Relaxed crystal structures

IrTaO4 (I41md), relaxed in r2SCAN+rVV10:
{"group": "I4_1md", "cell": {"a": 6.741, "c": 5.955}, "sites": [["Ir", "4a", 0, 0, 0], ["Ta", "4a", 0, 0, 0.4808], ["O", "8b", 0, 0.1981, 0.739], ["O", "8b", 0, 0.2058, 0.2588]]}

Ba3HfTa4O15 (Pc), relaxed in r2SCAN+rVV10:
{"group": "Pc", "cell": {"a": 3.984, "b": 12.678, "c": 12.687, "beta": 89.98}, "sites": [["Ba", "2a", 0, 0.0664, 0], ["Ba", "2a", -0.0034, 0.4355, 0.3176], ["Ba", "2a", 0.0041, 0.2489, 0.6607], ["Hf", "2a", 0.5053, 0.1735, 0.4448], ["Ta", "2a", 0.4783, 0.2511, 0.1646], ["Ta", "2a", 0.4999, 0.462, 0.5839], ["Ta", "2a", 0.5032, 0.0377, 0.7403], ["Ta", "2a", 0.5017, 0.3228, 0.8774], ["O", "2a", 0.0053, 0.162, 0.464], ["O", "2a", 0.0055, 0.46, 0.5913], ["O", "2a", 0.0058, 0.3323, 0.8708], ["O", "2a", 0.0054, 0.0458, 0.7459], ["O", "2a", 0.0026, 0.2483, 0.1605], ["O", "2a", 0.5064, 0.321, 0.5278], ["O", "2a", 0.5051, 0.4681, 0.9462], ["O", "2a", 0.5064, 0.3974, 0.7351], ["O", "2a", 0.5045, 0.021, 0.3845], ["O", "2a", 0.5054, 0.1063, 0.6025], ["O", "2a", 0.5056, 0.1879, 0.8027], ["O", "2a", 0.5073, 0.4046, 0.1636], ["O", "2a", 0.5075, 0.095, 0.1647], ["O", "2a", 0.5077, 0.2424, 0.0067], ["O", "2a", 0.5063, 0.2678, 0.316]]}

Ba3HfTa4O15 (P4/mbm), relaxed in r2SCAN+rVV10:
{"group": "P4/mbm", "cell": {"a": 12.663, "c": 3.985}, "sites": [["Ba", "2a", 0, 0, 0], ["Ba", "4g", 0.1694, 0.6694, 0], ["Hf", "2c", 0, 0.5, 0.5], ["Ta", "8j", 0.075, 0.2138, 0.5], ["O", "2d", 0, 0.5, 0], ["O", "4h", 0.2822, 0.7822, 0.5], ["O", "8i", 0.0824, 0.2047, 0], ["O", "8j", 0.01, 0.6634, 0.5], ["O", "8j", 0.0658, 0.8613, 0.5]]}
